Relaxed structures from a DFT study of Rh on Si's site at the 90° Shockley partial in Si (Fd-3m)

They can include metastable forms and reference structures, such as a clean host or a free molecule. Learned potentials proposed many of the starting structures, and made any amorphous part.

The defect in the dipole's cell (RhSi575, charge +1), relaxed in r2SCAN:
576
Lattice="18.8602 -18.9094 0.0129 21.0645 18.9094 -0.0214 0 0 15.3992" pbc="T T T"
Si 19.639 -16.15 0.017
Si 21.828 -15.348 0.018
Si 15.068 -13 0.013
Si 21.736 -12.991 0.013
Si 17.29 -12.205 0.015
Si 23.922 -12.163 0.013
Si 10.549 -9.865 0.015
Si 17.26 -9.839 0.011
Si 23.896 -9.822 0.008
Si 19.486 -9.053 0.011
Si 19.517 -6.692 0.011
Si 26.121 -6.703 0
Si 8.26 -5.884 0.01
Si 15.069 -5.897 0.005
Si 21.745 -5.903 0.008
Si 28.334 -5.942 0.029
Si 15.168 -3.53 0.004
Si 21.852 -3.544 0.009
Si 3.677 -2.758 0.019
Si 17.442 -2.755 0.005
Si 24.088 -2.752 0.001
Si 17.739 -0.406 0.013
Si 1.081 0.397 0.029
Si 19.977 0.399 -0.005
Si 20.259 2.748 0.006
Si 34.01 2.698 0.006
Si 7.339 2.791 0.002
Si 13.743 2.896 0.017
Si 29.327 3.436 0.047
Si 22.508 3.545 0.006
Si 36.222 3.543 0.001
Si 15.952 3.607 0.008
Si 29.36 5.833 0.021
Si 16.014 5.944 0.011
Si 22.616 5.903 0.004
Si 31.608 6.643 -0.003
Si 18.226 6.71 0.004
Si 24.86 6.679 0.006
Si 24.893 9.046 0.003
Si 11.639 9.066 -0.007
Si 18.249 9.056 0.007
Si 13.84 9.831 0.021
Si 20.456 9.849 -0.001
Si 27.128 9.827 0.013
Si 20.423 12.204 -0.003
Si 27.104 12.203 0.001
Si 16.028 12.931 -0.009
Si 22.632 12.994 -0.006
Si 22.533 15.353 -0.009
Si 3.347 -0.398 0.08
Si 7.629 0.428 0.072
Si 13.829 12.18 0.068
Si 30.6 -2.842 0.176
Si 13.349 0.613 0.263
Si 31.148 -0.592 0.665
Si 11.135 0.618 1.255
Si 33.346 -0.605 1.665
Si 11.72 -3.425 1.806
Si 10.578 2.869 1.76
Si 16.322 -16.148 1.939
Si 18.524 -15.345 1.942
Si 18.422 -12.989 1.937
Si 25.023 -12.96 1.923
Si 13.897 -12.256 1.936
Si 20.629 -12.198 1.936
Si 13.893 -9.863 1.928
Si 20.596 -9.842 1.932
Si 27.184 -9.82 1.909
Si 16.132 -9.063 1.938
Si 29.402 -9.097 1.93
Si 9.431 -9.042 1.942
Si 22.805 -9.043 1.934
Si 29.398 -6.779 1.938
Si 16.166 -6.687 1.94
Si 22.833 -6.692 1.931
Si 9.435 -6.637 1.93
Si 18.413 -5.907 1.937
Si 25.049 -5.911 1.925
Si 11.687 -5.824 1.869
Si 25.156 -3.56 1.918
Si 4.832 -3.536 1.948
Si 18.519 -3.543 1.941
Si 33.75 -2.895 1.939
Si 20.771 -2.751 1.93
Si 27.382 -2.783 1.947
Si 14.058 -2.701 1.908
Si 21.045 -0.399 1.914
Si 27.613 -0.426 1.882
Si 23.316 0.391 1.864
Si 37.706 0.4 1.911
Si 23.618 2.741 1.918
Si 4.074 2.76 1.933
Si 16.966 2.757 1.938
Si 32.734 3.384 1.927
Si 19.193 3.547 1.934
Si 25.911 3.491 1.915
Si 6.226 3.607 1.905
Si 12.712 3.732 1.922
Si 32.721 5.801 1.918
Si 19.297 5.902 1.93
Si 25.987 5.869 1.92
Si 12.733 6.04 1.932
Si 14.946 6.746 1.933
Si 21.521 6.697 1.928
Si 8.341 6.767 1.863
Si 28.267 9.03 1.937
Si 14.951 9.077 1.946
Si 21.556 9.057 1.927
Si 17.153 9.845 1.931
Si 23.781 9.846 1.925
Si 17.12 12.186 1.933
Si 23.756 12.21 1.923
Si 19.31 12.988 1.922
Si 25.98 13.007 1.926
Si 19.193 15.336 1.907
Si 21.383 16.142 1.908
Si 21.078 18.501 1.924
Si 31.588 -6.013 2.029
Si 7.056 -2.707 1.956
Si 14.53 -0.372 2.01
Si 4.479 0.414 2.001
Si 16.748 0.402 1.961
Si 30.386 2.65 2.027
Si 28.248 6.63 1.959
Si 31.583 -3.691 2.107
Si 6.792 -0.34 2.107
Si 29.802 0.344 2.325
Si 11.233 -0.341 3.463
Si 34.254 0.339 3.681
Si 9.468 3.684 3.696
Si 26.086 -9.071 3.84
Si 12.776 -9.033 3.845
Si 12.792 -6.632 3.824
Si 21.857 -3.55 3.847
Si 24.088 -2.758 3.843
Si 10.658 -2.648 3.754
Si 24.294 -0.404 3.823
Si 36.565 -0.418 3.784
Si 1.102 0.404 3.844
Si 26.511 0.369 3.776
Si 33.986 2.704 3.827
Si 13.685 2.784 3.828
Si 22.522 3.541 3.845
Si 36.21 3.532 3.833
Si 22.628 5.905 3.848
Si 9.449 6.008 3.765
Si 24.874 6.684 3.843
Si 24.91 9.06 3.845
Si 20.413 12.194 3.848
Si 27.147 12.252 3.847
Si 22.62 12.985 3.845
Si 22.511 15.34 3.836
Si 18.106 16.145 3.838
Si 19.646 -16.147 3.867
Si 21.832 -15.342 3.87
Si 15.064 -13.011 3.856
Si 21.732 -12.992 3.862
Si 17.288 -12.214 3.86
Si 23.925 -12.195 3.858
Si 10.548 -9.871 3.861
Si 23.887 -9.852 3.855
Si 17.262 -9.849 3.857
Si 19.487 -9.06 3.857
Si 19.52 -6.7 3.855
Si 26.089 -6.744 3.85
Si 28.303 -6.043 3.857
Si 15.054 -5.87 3.863
Si 21.745 -5.905 3.854
Si 8.323 -5.804 3.864
Si 28.332 -3.737 3.861
Si 34.818 -3.616 3.887
Si 15.128 -3.493 3.87
Si 8.309 -3.389 3.854
Si 3.649 -2.767 3.861
Si 17.423 -2.742 3.867
Si 3.334 -0.406 3.87
Si 17.723 -0.392 3.922
Si 13.431 0.426 3.901
Si 19.995 0.397 3.873
Si 20.271 2.748 3.855
Si 26.983 2.697 3.874
Si 7.294 2.893 3.857
Si 15.9 3.557 3.857
Si 29.356 5.821 3.912
Si 15.991 5.91 3.858
Si 31.608 6.633 3.852
Si 18.207 6.688 3.854
Si 11.641 6.772 3.854
Si 18.237 9.037 3.853
Si 11.637 9.091 3.861
Si 13.854 9.815 3.882
Si 20.444 9.838 3.851
Si 27.15 9.859 3.855
Si 13.842 12.136 3.915
Si 16.019 12.953 3.865
Si 30.458 -2.871 4.041
Si 29.32 3.42 3.978
Si 7.703 0.602 4.124
Si 29.907 -0.617 4.531
Si 9.907 0.608 5.124
Si 27.693 -0.613 5.522
Si 10.445 2.852 5.629
Si 11.709 -3.434 5.739
Si 33.414 -0.431 5.713
Si 37.698 0.396 5.702
Si 8.355 6.748 5.715
Si 21.103 18.509 5.741
Si 16.299 -16.155 5.784
Si 18.508 -15.356 5.79
Si 18.412 -12.998 5.788
Si 25.021 -12.945 5.796
Si 13.94 -12.207 5.781
Si 20.621 -12.208 5.788
Si 20.585 -9.852 5.785
Si 13.915 -9.831 5.769
Si 27.191 -9.829 5.761
Si 22.793 -9.06 5.779
Si 29.397 -9.066 5.795
Si 9.43 -9.049 5.788
Si 16.15 -9.048 5.78
Si 16.18 -6.681 5.777
Si 22.814 -6.714 5.781
Si 29.394 -6.745 5.803
Si 9.434 -6.647 5.785
Si 31.598 -6.004 5.845
Si 18.425 -5.905 5.779
Si 25.024 -5.944 5.775
Si 11.681 -5.832 5.763
Si 4.813 -3.552 5.779
Si 25.09 -3.609 5.778
Si 18.538 -3.547 5.778
Si 27.299 -2.895 5.766
Si 20.791 -2.751 5.777
Si 33.703 -2.792 5.786
Si 7.024 -2.709 5.77
Si 14.017 -2.695 5.817
Si 21.066 -0.401 5.791
Si 4.317 0.407 5.821
Si 16.588 0.41 5.846
Si 23.304 0.403 5.772
Si 4.078 2.772 5.782
Si 16.953 2.754 5.785
Si 23.599 2.753 5.78
Si 19.188 3.539 5.777
Si 25.872 3.528 5.779
Si 32.857 3.508 5.784
Si 6.235 3.629 5.801
Si 12.658 3.584 5.755
Si 12.703 5.929 5.764
Si 19.294 5.898 5.778
Si 25.972 5.894 5.778
Si 32.784 5.881 5.773
Si 14.915 6.695 5.786
Si 21.521 6.689 5.773
Si 28.229 6.66 5.809
Si 14.938 9.033 5.801
Si 21.554 9.05 5.773
Si 28.259 9.048 5.786
Si 17.144 9.814 5.779
Si 23.78 9.834 5.771
Si 17.122 12.155 5.774
Si 23.751 12.199 5.767
Si 19.306 12.986 5.771
Si 25.972 12.993 5.77
Si 19.216 15.342 5.764
Si 21.402 16.146 5.765
Si 31.584 -3.685 5.908
Si 6.526 -0.374 5.883
Si 14.266 -0.333 5.947
Si 30.633 2.681 5.888
Si 31.231 0.373 6.172
Si 9.814 -0.372 7.31
Si 26.775 0.334 7.538
Si 10.407 -2.681 7.596
Si 24.453 -0.409 7.641
Si 34.522 0.372 7.596
Si 9.464 3.676 7.588
Si 9.44 5.999 7.642
Si 19.64 -16.15 7.717
Si 21.828 -15.348 7.718
Si 15.071 -12.996 7.712
Si 21.737 -12.991 7.713
Si 17.293 -12.202 7.715
Si 23.922 -12.162 7.712
Si 10.549 -9.865 7.715
Si 17.261 -9.837 7.711
Si 23.896 -9.82 7.708
Si 12.785 -9.054 7.696
Si 19.487 -9.052 7.71
Si 26.103 -9.039 7.685
Si 12.814 -6.668 7.674
Si 19.517 -6.691 7.71
Si 26.123 -6.699 7.699
Si 8.259 -5.883 7.709
Si 15.069 -5.897 7.704
Si 21.745 -5.902 7.707
Si 28.335 -5.934 7.72
Si 28.385 -3.59 7.729
Si 34.812 -3.635 7.681
Si 8.183 -3.51 7.697
Si 15.169 -3.53 7.702
Si 21.857 -3.543 7.71
Si 3.676 -2.758 7.721
Si 17.443 -2.755 7.702
Si 24.094 -2.751 7.703
Si 17.739 -0.405 7.713
Si 36.728 -0.411 7.66
Si 1.082 0.397 7.728
Si 19.978 0.398 7.695
Si 20.259 2.748 7.706
Si 27.023 2.695 7.665
Si 34.016 2.706 7.711
Si 7.339 2.791 7.702
Si 13.743 2.896 7.717
Si 29.332 3.427 7.747
Si 22.508 3.545 7.704
Si 36.226 3.549 7.702
Si 15.952 3.608 7.71
Si 29.363 5.828 7.723
Si 16.014 5.944 7.713
Si 22.616 5.903 7.703
Si 31.609 6.642 7.697
Si 11.645 6.74 7.683
Si 18.226 6.709 7.705
Si 24.861 6.679 7.705
Si 24.892 9.046 7.702
Si 11.642 9.061 7.69
Si 18.249 9.055 7.706
Si 13.847 9.822 7.726
Si 20.456 9.849 7.699
Si 27.128 9.828 7.712
Si 20.423 12.204 7.695
Si 27.103 12.204 7.7
Si 16.021 12.94 7.691
Si 22.631 12.994 7.694
Si 22.531 15.353 7.694
Si 18.106 16.134 7.687
Si 3.347 -0.398 7.78
Si 7.629 0.428 7.772
Si 13.83 12.154 7.753
Si 30.593 -2.851 7.865
Si 13.349 0.614 7.963
Si 31.138 -0.609 8.357
Si 11.135 0.618 8.955
Si 33.341 -0.603 9.353
Si 11.719 -3.425 9.505
Si 10.578 2.87 9.461
Si 16.324 -16.147 9.639
Si 18.525 -15.345 9.643
Si 18.422 -12.988 9.637
Si 25.022 -12.959 9.623
Si 13.896 -12.257 9.636
Si 20.63 -12.197 9.636
Si 13.892 -9.864 9.628
Si 20.596 -9.841 9.632
Si 27.183 -9.821 9.606
Si 16.132 -9.063 9.637
Si 29.401 -9.098 9.624
Si 9.431 -9.041 9.641
Si 22.805 -9.042 9.634
Si 29.395 -6.779 9.629
Si 16.165 -6.687 9.64
Si 22.83 -6.692 9.632
Si 9.435 -6.637 9.629
Si 18.412 -5.907 9.636
Si 25.046 -5.909 9.624
Si 11.687 -5.824 9.569
Si 25.144 -3.559 9.635
Si 4.832 -3.535 9.648
Si 18.517 -3.543 9.639
Si 33.749 -2.892 9.623
Si 20.768 -2.751 9.629
Si 14.057 -2.701 9.607
Si 21.046 -0.4 9.614
Si 27.611 -0.425 9.584
Si 23.318 0.392 9.564
Si 37.709 0.402 9.612
Si 23.618 2.741 9.617
Si 4.074 2.76 9.633
Si 16.966 2.756 9.638
Si 32.733 3.382 9.628
Si 19.193 3.546 9.634
Si 25.911 3.492 9.613
Si 6.226 3.608 9.605
Si 12.712 3.732 9.622
Si 32.72 5.8 9.619
Si 19.297 5.901 9.63
Si 25.987 5.869 9.619
Si 12.734 6.04 9.632
Si 14.947 6.744 9.64
Si 21.52 6.698 9.628
Si 8.34 6.767 9.562
Si 28.266 9.031 9.635
Si 14.953 9.075 9.649
Si 21.556 9.057 9.626
Si 17.154 9.846 9.631
Si 23.78 9.846 9.625
Si 17.121 12.187 9.625
Si 23.756 12.21 9.622
Si 19.311 12.987 9.622
Si 25.98 13.008 9.626
Si 19.2 15.336 9.616
Si 21.388 16.143 9.619
Si 21.08 18.502 9.625
Si 31.587 -6.019 9.713
Si 27.364 -2.779 9.653
Si 7.056 -2.706 9.656
Si 14.529 -0.372 9.709
Si 4.479 0.414 9.7
Si 16.747 0.402 9.661
Si 30.387 2.639 9.735
Si 28.248 6.632 9.657
Si 31.588 -3.7 9.795
Si 6.792 -0.339 9.807
Si 29.81 0.323 10.025
Si 11.233 -0.341 11.163
Si 34.248 0.328 11.373
Si 9.468 3.685 11.396
Si 26.088 -9.07 11.538
Si 12.776 -9.033 11.545
Si 26.087 -6.743 11.547
Si 12.792 -6.633 11.524
Si 28.303 -6.043 11.547
Si 24.07 -2.757 11.547
Si 10.659 -2.649 11.454
Si 24.294 -0.404 11.525
Si 36.563 -0.417 11.482
Si 1.104 0.405 11.544
Si 26.514 0.371 11.476
Si 33.982 2.699 11.528
Si 13.685 2.784 11.528
Si 22.522 3.541 11.544
Si 36.208 3.528 11.534
Si 22.627 5.905 11.547
Si 9.449 6.01 11.465
Si 24.874 6.684 11.542
Si 24.91 9.06 11.544
Si 20.415 12.193 11.547
Si 27.147 12.252 11.546
Si 22.622 12.984 11.545
Si 22.515 15.341 11.541
Si 18.096 16.147 11.545
Si 19.647 -16.146 11.567
Si 21.832 -15.342 11.57
Si 15.062 -13.014 11.556
Si 21.733 -12.991 11.562
Si 17.286 -12.216 11.559
Si 23.926 -12.194 11.558
Si 10.547 -9.871 11.561
Si 17.26 -9.85 11.557
Si 23.888 -9.851 11.556
Si 19.485 -9.061 11.556
Si 19.518 -6.701 11.555
Si 15.053 -5.871 11.563
Si 21.742 -5.905 11.555
Si 8.323 -5.804 11.563
Si 28.337 -3.738 11.571
Si 21.845 -3.55 11.55
Si 34.799 -3.623 11.574
Si 15.127 -3.493 11.569
Si 8.31 -3.389 11.554
Si 3.652 -2.767 11.564
Si 17.421 -2.742 11.566
Si 3.335 -0.406 11.57
Si 17.723 -0.392 11.622
Si 13.43 0.426 11.601
Si 19.994 0.397 11.572
Si 20.271 2.748 11.555
Si 26.982 2.701 11.575
Si 7.294 2.894 11.557
Si 15.901 3.555 11.558
Si 29.354 5.825 11.611
Si 15.992 5.908 11.561
Si 31.607 6.634 11.551
Si 18.208 6.688 11.553
Si 11.642 6.774 11.553
Si 18.238 9.037 11.551
Si 11.635 9.096 11.557
Si 13.85 9.819 11.587
Si 20.446 9.837 11.551
Si 27.15 9.86 11.553
Si 13.844 12.155 11.602
Si 16.025 12.95 11.563
Si 30.487 -2.886 11.749
Si 29.317 3.427 11.673
Si 7.703 0.603 11.824
Si 29.909 -0.628 12.253
Si 9.907 0.608 12.824
Si 27.687 -0.617 13.229
Si 10.445 2.852 13.328
Si 11.709 -3.435 13.439
Si 33.391 -0.438 13.404
Si 37.697 0.394 13.4
Si 8.36 6.753 13.415
Si 21.102 18.51 13.44
Si 16.298 -16.156 13.483
Si 18.507 -15.357 13.49
Si 18.41 -12.999 13.488
Si 25.024 -12.941 13.496
Si 13.938 -12.21 13.481
Si 20.619 -12.209 13.488
Si 20.583 -9.854 13.485
Si 13.914 -9.833 13.469
Si 27.194 -9.82 13.46
Si 22.792 -9.062 13.479
Si 29.407 -9.061 13.494
Si 9.429 -9.049 13.488
Si 16.149 -9.05 13.48
Si 16.179 -6.682 13.477
Si 22.812 -6.717 13.481
Si 29.39 -6.723 13.499
Si 9.434 -6.647 13.485
Si 31.601 -5.982 13.542
Si 18.423 -5.906 13.48
Si 25.023 -5.948 13.474
Si 11.681 -5.833 13.463
Si 4.817 -3.552 13.479
Si 25.079 -3.614 13.476
Si 18.532 -3.547 13.479
Si 27.285 -2.896 13.46
Si 20.782 -2.751 13.479
Si 33.649 -2.813 13.478
Si 7.027 -2.709 13.47
Si 14.018 -2.695 13.517
Si 21.063 -0.401 13.49
Si 4.318 0.409 13.521
Si 16.588 0.408 13.545
Si 23.301 0.405 13.471
Si 4.08 2.774 13.482
Si 16.953 2.751 13.485
Si 23.598 2.754 13.48
Si 19.188 3.539 13.477
Si 25.871 3.529 13.479
Si 32.853 3.505 13.482
Si 6.237 3.632 13.5
Si 12.658 3.585 13.455
Si 12.702 5.931 13.463
Si 19.295 5.898 13.477
Si 25.971 5.895 13.478
Si 32.781 5.88 13.472
Si 14.914 6.698 13.486
Si 21.522 6.689 13.473
Si 28.227 6.664 13.507
Si 14.937 9.04 13.502
Si 21.555 9.049 13.473
Si 28.258 9.05 13.485
Si 17.147 9.814 13.478
Si 23.781 9.834 13.471
Si 17.125 12.154 13.473
Si 23.752 12.198 13.467
Si 19.308 12.985 13.47
Si 25.973 12.993 13.469
Si 19.208 15.341 13.464
Si 21.398 16.147 13.466
Rh 31.553 -3.678 13.622
Si 6.526 -0.374 13.583
Si 14.266 -0.334 13.647
Si 30.622 2.688 13.584
Si 31.225 0.387 13.877
Si 9.814 -0.373 15.009
Si 26.771 0.334 15.24
Si 10.408 -2.681 15.296
Si 24.449 -0.41 15.339
Si 34.513 0.357 15.291
Si 9.464 3.676 15.287
Si 9.44 6 15.342
Si 12.785 -9.054 15.396
Si 26.103 -9.041 15.386
Si 12.814 -6.668 15.374
Si 34.772 -3.652 15.388
Si 28.394 -3.604 15.393
Si 8.185 -3.511 15.398
Si 36.724 -0.412 15.356
Si 27.021 2.695 15.365
Si 11.644 6.741 15.383
Si 18.08 16.134 15.373
